Relaxed structures: AlAs/GaAs0.8125Sb0.1875 on GaAs(001)

Each layer is strained to the substrate's lattice, and an alloy is one quasirandom cell.

A superlattice of the two layers (Al24As44Ga24Sb4), relaxed in r2SCAN:
96
Lattice="7.9917 0 0 0 7.9917 0 0 0 34.4798" pbc="T T T"
Al 0 0.004 0.692
Al 3.996 0.101 0.748
Al 3.996 3.895 0.748
Al 0 3.992 0.692
As 1.983 0.019 2.142
As 6.008 0.019 2.142
As 1.983 3.977 2.142
As 6.008 3.977 2.142
Al 2.002 5.994 3.545
Al 5.989 5.994 3.545
Al 1.978 1.998 3.582
Al 6.014 1.998 3.582
As 0 1.998 5.016
As 3.996 1.998 4.979
As 0 5.994 4.968
As 3.996 5.994 4.973
Al 0 4.007 6.41
Al 3.996 3.997 6.4
Al 0 7.981 6.41
Al 3.996 7.991 6.4
As 2 3.999 7.825
As 5.992 3.999 7.825
As 2 7.988 7.825
As 5.992 7.988 7.825
Al 1.998 1.998 9.244
Al 5.994 1.998 9.244
Al 1.999 5.994 9.249
Al 5.992 5.994 9.249
As 0 1.998 10.668
As 3.996 1.998 10.667
As 0 5.994 10.668
As 3.996 5.994 10.666
Al 0 -0.001 12.091
Al 0 3.996 12.091
Al 3.996 3.999 12.086
Al 3.996 7.989 12.086
As 2.001 4 13.51
As 5.991 4 13.51
As 2.001 7.987 13.51
As 5.991 7.987 13.51
Al 2.008 1.998 14.922
Al 5.984 1.998 14.922
Al 1.997 5.994 14.94
Al 5.994 5.994 14.94
As 0 1.998 16.312
As 3.996 1.998 16.353
As 0 5.994 16.362
As 3.996 5.994 16.359
Ga 0 0.027 17.757
Ga 3.996 0.001 17.781
Ga 0 3.969 17.757
Ga 3.996 3.995 17.781
As 1.987 0.021 19.186
As 6.005 0.021 19.186
As 1.987 3.975 19.186
As 6.005 3.975 19.186
Ga 2.006 1.998 20.646
Ga 5.986 1.998 20.646
Ga 1.922 5.994 20.558
Ga 6.07 5.994 20.558
As 0 1.998 22.048
As 0 5.994 22.039
As 3.996 1.998 22.104
Sb 3.996 5.994 22.092
Ga 0 0.002 23.461
Ga 0 3.994 23.461
Ga 3.996 0.083 23.616
Ga 3.996 3.913 23.616
As 1.943 0.014 24.956
As 6.048 0.014 24.956
As 1.943 3.982 24.956
As 6.049 3.982 24.956
Ga 1.894 1.998 26.383
Ga 6.098 1.998 26.383
Ga 1.91 5.994 26.368
Ga 6.081 5.994 26.368
As 0 1.998 27.887
Sb 3.996 1.998 27.903
As 0 5.994 27.886
Sb 3.996 5.994 27.907
Ga 0 0.015 29.315
Ga 0 3.981 29.315
Ga 3.996 0.001 29.527
Ga 3.996 3.995 29.527
As 1.935 0.016 30.835
As 6.056 0.016 30.835
As 1.935 3.98 30.835
As 6.056 3.98 30.835
Ga 1.885 5.994 32.217
Ga 6.107 5.994 32.217
Ga 1.962 1.998 32.291
Ga 6.03 1.998 32.291
As 3.996 1.998 33.694
Sb 3.996 5.994 33.7
As 0 1.998 33.756
As 0 5.994 33.754
